Relaxed structures from a DFT study of Ti(cyclo[CCHCHCHCHCH])(C6H6) adsorbed on N/Ti-terminated TiN(100)

They can include metastable forms and reference structures, such as a clean host or a free molecule. Learned potentials proposed many of the starting structures, and made any amorphous part.

A slab (C12H11N60Ti61), relaxed in rev-vdW-DF2 with the first 60 atoms held:
144
Lattice="12.3329 0 0 -5.8037 10.882 0 0 0 27.5" pbc="T T F"
N 0.01 0 6
Ti 7.627 0.363 6
N 2.912 0.726 6
Ti 10.529 1.088 6
N 5.814 1.451 6
Ti 1.098 1.814 6
N 8.716 2.176 6
Ti 4 2.539 6
N -0.715 2.902 6
Ti 6.902 3.265 6
N 2.186 3.627 6
Ti 9.804 3.99 6
N 5.088 4.353 6
Ti 0.373 4.715 6
N 7.99 5.078 6
Ti 3.275 5.441 6
N -1.441 5.804 6
Ti 6.177 6.167 6
N 1.461 6.529 6
Ti -3.255 6.892 6
N 4.363 7.255 6
Ti -0.353 7.617 6
N 7.265 7.98 6
Ti 2.549 8.343 6
N -2.166 8.706 6
Ti 5.451 9.068 6
N 0.736 9.431 6
Ti -3.98 9.794 6
N 3.637 10.156 6
Ti -1.078 10.519 6
Ti 0.01 0 8.115
N 7.627 0.363 8.115
Ti 2.912 0.726 8.115
N 10.529 1.088 8.115
Ti 5.814 1.451 8.115
N 1.098 1.814 8.115
Ti 8.716 2.176 8.115
N 4 2.539 8.115
Ti -0.715 2.902 8.115
N 6.902 3.265 8.115
Ti 2.186 3.627 8.115
N 9.804 3.99 8.115
Ti 5.088 4.353 8.115
N 0.373 4.715 8.115
Ti 7.99 5.078 8.115
N 3.275 5.441 8.115
Ti -1.441 5.804 8.115
N 6.177 6.167 8.115
Ti 1.461 6.529 8.115
N -3.255 6.892 8.115
Ti 4.363 7.255 8.115
N -0.353 7.617 8.115
Ti 7.265 7.98 8.115
N 2.549 8.343 8.115
Ti -2.166 8.706 8.115
N 5.451 9.068 8.115
Ti 0.736 9.431 8.115
N -3.98 9.794 8.115
Ti 3.637 10.156 8.115
N -1.078 10.519 8.115
N 0.011 0.001 10.242
Ti 7.624 0.361 10.217
N 2.91 0.726 10.244
Ti 10.529 1.089 10.22
N 5.813 1.45 10.245
Ti 1.096 1.819 10.223
N 8.718 2.177 10.243
Ti 4.005 2.538 10.22
N -0.717 2.9 10.244
Ti 6.901 3.263 10.219
N 2.189 3.627 10.242
Ti 9.811 4.008 10.229
N 5.088 4.355 10.246
Ti 0.37 4.718 10.21
Ti 3.271 5.44 10.225
N -1.445 5.806 10.246
Ti 6.188 6.173 10.232
N 1.46 6.531 10.245
N 4.362 7.254 10.247
Ti -0.372 7.606 10.241
Ti 2.547 8.342 10.221
Ti 5.458 9.063 10.228
N 0.734 9.426 10.245
Ti -3.978 9.78 10.228
N 3.637 10.155 10.245
Ti -1.078 10.518 10.223
N 7.992 5.08 10.266
Ti -3.247 6.886 10.342
N 7.27 7.978 10.265
N -2.168 8.703 10.265
Ti 0.009 0.016 12.229
Ti 2.906 0.748 12.235
Ti 5.815 1.451 12.239
Ti 8.722 2.158 12.233
Ti 2.184 3.629 12.242
Ti 5.071 4.35 12.241
Ti 4.356 7.25 12.238
Ti 0.748 9.43 12.238
Ti 3.637 10.156 12.238
Ti -0.709 2.897 12.257
N 9.792 3.959 12.334
N 0.4 4.696 12.302
Ti 7.954 5.018 12.292
Ti -1.378 5.761 12.331
Ti 1.467 6.525 12.255
Ti 7.24 7.993 12.32
Ti -2.15 8.77 12.314
N 7.63 0.359 12.387
N 10.526 1.086 12.396
N 1.103 1.814 12.389
N 4.003 2.539 12.395
N 6.898 3.256 12.406
N 3.276 5.438 12.392
N 6.154 6.158 12.38
N -3.229 6.873 12.402
N -0.335 7.636 12.354
N 2.549 8.345 12.396
N 5.445 9.072 12.39
N -3.986 9.826 12.354
N -1.076 10.528 12.407
Ti -3.031 6.867 14.4
H 6.826 8.934 14.507
C -1.227 5.634 14.735
H 10.129 3.697 14.861
H 0.114 7.342 14.898
C -1.254 4.229 14.966
C 0.03 6.253 14.989
C 7.555 8.298 15.022
H 6.221 6.599 15.109
H -3.228 9.869 15.129
C -0.12 3.496 15.335
C 1.173 5.535 15.362
C 7.177 7.01 15.438
C -3.462 8.831 15.36
H -0.197 2.418 15.507
C 1.113 4.143 15.497
H 2.114 6.061 15.547
H 2.003 3.574 15.778
C 8.074 6.194 16.183
C -2.727 8.118 16.362
H 7.785 5.188 16.485
C -3.094 6.822 16.742
H -1.784 8.533 16.723
H -2.444 6.252 17.405

A slab (C12H11N60Ti61), relaxed in rev-vdW-DF2 with the first 60 atoms held:
144
Lattice="12.3329 0 0 -5.8037 10.882 0 0 0 27.5" pbc="T T F"
N 0.01 0 6
Ti 7.627 0.363 6
N 2.912 0.726 6
Ti 10.529 1.088 6
N 5.814 1.451 6
Ti 1.098 1.814 6
N 8.716 2.176 6
Ti 4 2.539 6
N -0.715 2.902 6
Ti 6.902 3.265 6
N 2.186 3.627 6
Ti 9.804 3.99 6
N 5.088 4.353 6
Ti 0.373 4.715 6
N 7.99 5.078 6
Ti 3.275 5.441 6
N -1.441 5.804 6
Ti 6.177 6.167 6
N 1.461 6.529 6
Ti -3.255 6.892 6
N 4.363 7.255 6
Ti -0.353 7.617 6
N 7.265 7.98 6
Ti 2.549 8.343 6
N -2.166 8.706 6
Ti 5.451 9.068 6
N 0.736 9.431 6
Ti -3.98 9.794 6
N 3.637 10.156 6
Ti -1.078 10.519 6
Ti 0.01 0 8.115
N 7.627 0.363 8.115
Ti 2.912 0.726 8.115
N 10.529 1.088 8.115
Ti 5.814 1.451 8.115
N 1.098 1.814 8.115
Ti 8.716 2.176 8.115
N 4 2.539 8.115
Ti -0.715 2.902 8.115
N 6.902 3.265 8.115
Ti 2.186 3.627 8.115
N 9.804 3.99 8.115
Ti 5.088 4.353 8.115
N 0.373 4.715 8.115
Ti 7.99 5.078 8.115
N 3.275 5.441 8.115
Ti -1.441 5.804 8.115
N 6.177 6.167 8.115
Ti 1.461 6.529 8.115
N -3.255 6.892 8.115
Ti 4.363 7.255 8.115
N -0.353 7.617 8.115
Ti 7.265 7.98 8.115
N 2.549 8.343 8.115
Ti -2.166 8.706 8.115
N 5.451 9.068 8.115
Ti 0.736 9.431 8.115
N -3.98 9.794 8.115
Ti 3.637 10.156 8.115
N -1.078 10.519 8.115
N 0.011 0.001 10.247
Ti 7.627 0.366 10.216
N 2.91 0.724 10.246
Ti 10.53 1.091 10.221
N 5.814 1.452 10.245
Ti 1.097 1.817 10.225
N 8.719 2.18 10.245
Ti 4.003 2.536 10.221
N -0.718 2.901 10.245
Ti 6.902 3.265 10.223
N 2.189 3.625 10.242
Ti 9.805 4.013 10.241
N 5.087 4.354 10.244
Ti 0.369 4.717 10.209
Ti 3.269 5.44 10.223
N -1.445 5.806 10.245
Ti 6.19 6.171 10.228
N 1.462 6.531 10.244
N 4.362 7.253 10.243
Ti -0.366 7.603 10.229
Ti 2.548 8.343 10.22
Ti 5.46 9.065 10.228
N 0.736 9.428 10.243
Ti -3.98 9.781 10.232
N 3.638 10.157 10.245
Ti -1.077 10.52 10.22
N 7.991 5.081 10.265
Ti -3.246 6.888 10.341
N 7.269 7.976 10.265
N -2.167 8.703 10.266
Ti 0.011 0.009 12.237
Ti 2.907 0.742 12.241
Ti 5.814 1.45 12.238
Ti 8.722 2.166 12.237
Ti 2.184 3.629 12.243
Ti 5.066 4.347 12.236
Ti 4.348 7.248 12.229
Ti 0.755 9.434 12.234
Ti 3.637 10.157 12.238
Ti -0.709 2.899 12.257
N 0.402 4.699 12.301
Ti 7.94 5.034 12.314
Ti -1.372 5.768 12.33
Ti 1.469 6.526 12.255
N -0.33 7.642 12.338
Ti 7.242 7.996 12.321
Ti -2.129 8.765 12.293
N 7.631 0.362 12.387
N 10.527 1.088 12.396
N 1.102 1.813 12.391
N 4.002 2.536 12.395
N 6.895 3.259 12.407
N 9.794 3.965 12.35
N 3.276 5.437 12.389
N 6.145 6.157 12.355
N -3.225 6.878 12.402
N 2.549 8.347 12.396
N 5.445 9.072 12.389
N -3.983 9.817 12.38
N -1.072 10.527 12.406
Ti -3.124 6.706 14.4
H 6.243 7.973 14.502
C -1.196 5.674 14.734
H 10.229 3.701 14.886
H 0.082 7.426 14.871
C -1.174 4.271 14.98
C 0.041 6.337 14.97
C 7.141 7.61 15.016
H 6.443 5.517 15.12
H -4.284 9.57 15.108
C -0.013 3.579 15.348
C 1.21 5.66 15.338
C 7.26 6.197 15.356
C -4.216 8.531 15.438
H -0.053 2.501 15.527
C 1.198 4.268 15.489
H 2.134 6.22 15.514
H 2.109 3.733 15.767
C -3.087 8.102 16.189
C 8.227 5.862 16.357
H -2.322 8.815 16.492
H 8.285 4.832 16.715
C -3.117 6.776 16.742
H -2.316 6.454 17.405

A slab (C12H11N60Ti61), relaxed in rev-vdW-DF2 with the first 60 atoms held:
144
Lattice="12.3329 0 0 -5.8037 10.882 0 0 0 27.5" pbc="T T F"
N 0.01 0 6
Ti 7.627 0.363 6
N 2.912 0.726 6
Ti 10.529 1.088 6
N 5.814 1.451 6
Ti 1.098 1.814 6
N 8.716 2.176 6
Ti 4 2.539 6
N -0.715 2.902 6
Ti 6.902 3.265 6
N 2.186 3.627 6
Ti 9.804 3.99 6
N 5.088 4.353 6
Ti 0.373 4.715 6
N 7.99 5.078 6
Ti 3.275 5.441 6
N -1.441 5.804 6
Ti 6.177 6.167 6
N 1.461 6.529 6
Ti -3.255 6.892 6
N 4.363 7.255 6
Ti -0.353 7.617 6
N 7.265 7.98 6
Ti 2.549 8.343 6
N -2.166 8.706 6
Ti 5.451 9.068 6
N 0.736 9.431 6
Ti -3.98 9.794 6
N 3.637 10.156 6
Ti -1.078 10.519 6
Ti 0.01 0 8.115
N 7.627 0.363 8.115
Ti 2.912 0.726 8.115
N 10.529 1.088 8.115
Ti 5.814 1.451 8.115
N 1.098 1.814 8.115
Ti 8.716 2.176 8.115
N 4 2.539 8.115
Ti -0.715 2.902 8.115
N 6.902 3.265 8.115
Ti 2.186 3.627 8.115
N 9.804 3.99 8.115
Ti 5.088 4.353 8.115
N 0.373 4.715 8.115
Ti 7.99 5.078 8.115
N 3.275 5.441 8.115
Ti -1.441 5.804 8.115
N 6.177 6.167 8.115
Ti 1.461 6.529 8.115
N -3.255 6.892 8.115
Ti 4.363 7.255 8.115
N -0.353 7.617 8.115
Ti 7.265 7.98 8.115
N 2.549 8.343 8.115
Ti -2.166 8.706 8.115
N 5.451 9.068 8.115
Ti 0.736 9.431 8.115
N -3.98 9.794 8.115
Ti 3.637 10.156 8.115
N -1.078 10.519 8.115
N 0.011 0.002 10.246
Ti 7.63 0.362 10.224
N 2.911 0.726 10.25
Ti 10.529 1.088 10.226
N 5.813 1.452 10.249
Ti 1.126 1.804 10.231
N 8.717 2.177 10.247
Ti 3.98 2.516 10.231
Ti 6.905 3.266 10.224
Ti 9.8 3.994 10.225
N 5.085 4.346 10.248
Ti 0.378 4.712 10.231
N 7.988 5.081 10.246
Ti 3.271 5.435 10.229
N -1.439 5.804 10.248
Ti 6.177 6.166 10.221
N 1.461 6.529 10.244
Ti -3.256 6.892 10.225
N 4.364 7.251 10.246
Ti -0.353 7.618 10.225
N 7.268 7.988 10.248
Ti 2.554 8.341 10.223
Ti 5.449 9.067 10.222
N 0.731 9.435 10.249
Ti -3.965 9.821 10.226
N 3.638 10.156 10.246
Ti -1.103 10.536 10.228
N -0.711 2.899 10.25
N 2.186 3.625 10.252
N -2.167 8.707 10.251
Ti 5.813 1.452 12.242
Ti 8.716 2.176 12.242
Ti -0.718 2.904 12.241
Ti 5.093 4.353 12.238
Ti 7.992 5.079 12.241
Ti -1.441 5.808 12.243
Ti 1.458 6.534 12.238
Ti 4.363 7.256 12.24
Ti 7.263 7.976 12.238
Ti -2.167 8.714 12.247
Ti 0.739 9.431 12.238
Ti 3.639 10.157 12.242
Ti -5.794 10.878 12.242
Ti 2.188 3.616 12.273
N -3.991 9.779 12.35
N 7.628 0.362 12.394
N 10.528 1.089 12.395
N 1.082 1.814 12.359
N 4.016 2.548 12.366
N 6.904 3.266 12.391
N 9.804 3.992 12.395
N 0.37 4.717 12.396
N 3.281 5.445 12.375
N 6.177 6.166 12.393
N -3.255 6.894 12.392
N -0.352 7.62 12.392
N 2.549 8.343 12.392
N 5.451 9.067 12.39
N -1.067 10.517 12.369
Ti 2.905 0.738 12.456
H 2.24 4.853 14.423
C 2.798 0.66 14.629
H 0.599 0.62 14.767
H 4.964 0.734 14.958
C 1.543 0.558 15.321
C 3.982 0.65 15.434
C 2.329 4.422 15.421
H 4.507 4.616 15.456
H 0.187 4.068 15.651
C 3.62 4.327 16.023
C 1.163 4.013 16.133
Ti 2.635 2.29 16.202
C 1.474 0.433 16.741
C 3.935 0.561 16.857
H 0.51 0.373 17.247
H 4.851 0.593 17.448
C 3.745 3.858 17.363
C 2.674 0.44 17.507
C 1.288 3.546 17.474
H 4.727 3.778 17.827
H 0.406 3.224 18.024
C 2.577 3.482 18.091
H 2.625 0.386 18.593
H 2.67 3.114 19.111
